Relaxed structures: R-3m Bi(01-12) on P63mc MgTe(10-10)

3 cells of Bi(01-12) on 2 of MgTe(10-10), with [2-1-10] along [1-210]; the film is strained by +3.5% and +0.7% in the plane and −0.8% along its normal. The learned potential PET-MAD placed the film on the substrate, for up to three pairs of terminations. DFT then relaxed up to 6 Å on each side of the interface, with the rest of the substrate held and the rest of the film rigid, and the same atoms of each slab alone.

The interface (Bi24Mg20Te20), relaxed in r2SCAN+rVV10:
64
Lattice="4.5544 0 0 0 14.8723 0 0 0 43.2" pbc="T T F"
Te 4.552 4.424 6.674
Te 4.552 11.861 6.674
Mg 0.001 6.939 7.533
Mg 0.001 14.375 7.533
Mg 2.276 3.749 8.096
Mg 2.276 11.185 8.096
Te 2.28 0.881 8.231
Te 2.28 8.317 8.231
Te 2.277 4.636 10.801
Te 2.277 12.072 10.801
Mg 2.276 7.42 10.892
Mg 2.276 14.856 10.892
Te 0 0.947 12.146
Mg 0 3.738 12.146
Te 0 8.383 12.146
Mg 0 11.174 12.146
Mg 0 0.02 14.775
Te 0 4.665 14.775
Mg 0 7.456 14.775
Te 0 12.101 14.775
Te 2.277 0.947 16.09
Mg 2.277 3.738 16.09
Te 2.277 8.383 16.09
Mg 2.277 11.174 16.09
Mg 2.277 0.02 18.719
Te 2.277 4.665 18.719
Mg 2.277 7.456 18.719
Te 2.277 12.101 18.719
Te 0 0.998 19.953
Te 0.001 8.369 20.016
Mg 0 11.164 20.044
Mg 0.001 3.782 20.077
Mg 0.003 0.014 22.535
Mg 0.007 7.506 22.66
Te 4.549 12.097 22.681
Te 0.008 4.671 22.791
Te 2.28 0.745 23.884
Mg 2.285 3.467 23.853
Te 2.285 8.435 23.902
Mg 2.271 11.195 23.994
Bi 2.345 12.737 26.831
Bi 0.067 0.828 26.942
Bi 0.067 5.792 26.942
Bi 0.065 10.656 26.888
Bi 2.344 2.862 27.018
Bi 2.344 7.833 27.092
Bi 0.066 0.407 29.97
Bi 2.345 3.401 30.037
Bi 0.069 5.474 29.963
Bi 0.07 10.354 29.985
Bi 2.342 13.204 29.954
Bi 2.347 8.318 30.18
Bi 2.354 2.947 33.442
Bi 2.354 7.905 33.442
Bi 2.354 12.862 33.442
Bi 0.077 0.892 33.452
Bi 0.077 5.85 33.452
Bi 0.077 10.807 33.452
Bi 0.072 0.491 36.497
Bi 2.351 3.425 36.494
Bi 0.072 5.448 36.497
Bi 2.351 8.383 36.494
Bi 0.072 10.406 36.497
Bi 2.351 13.34 36.494

The strained slab of R-3m Bi(01-12) alone (Bi24), relaxed in r2SCAN+rVV10:
24
Lattice="4.5544 0 0 0 14.8723 0 0 0 23.04" pbc="T T F"
Bi 0.102 0.922 6.788
Bi 2.379 2.948 6.777
Bi 0.102 5.879 6.787
Bi 2.379 7.905 6.776
Bi 0.102 10.836 6.787
Bi 2.379 12.862 6.776
Bi 0.103 0.496 9.823
Bi 2.38 3.389 9.819
Bi 0.103 5.454 9.823
Bi 2.38 8.346 9.818
Bi 0.103 10.411 9.823
Bi 2.38 13.303 9.819
Bi 2.377 3.07 13.25
Bi 2.377 8.028 13.25
Bi 2.377 12.985 13.25
Bi 0.1 1.015 13.26
Bi 0.1 5.973 13.26
Bi 0.1 10.93 13.26
Bi 0.096 0.614 16.305
Bi 2.374 3.548 16.301
Bi 0.096 5.571 16.305
Bi 2.374 8.506 16.301
Bi 0.096 10.529 16.305
Bi 2.374 13.463 16.301
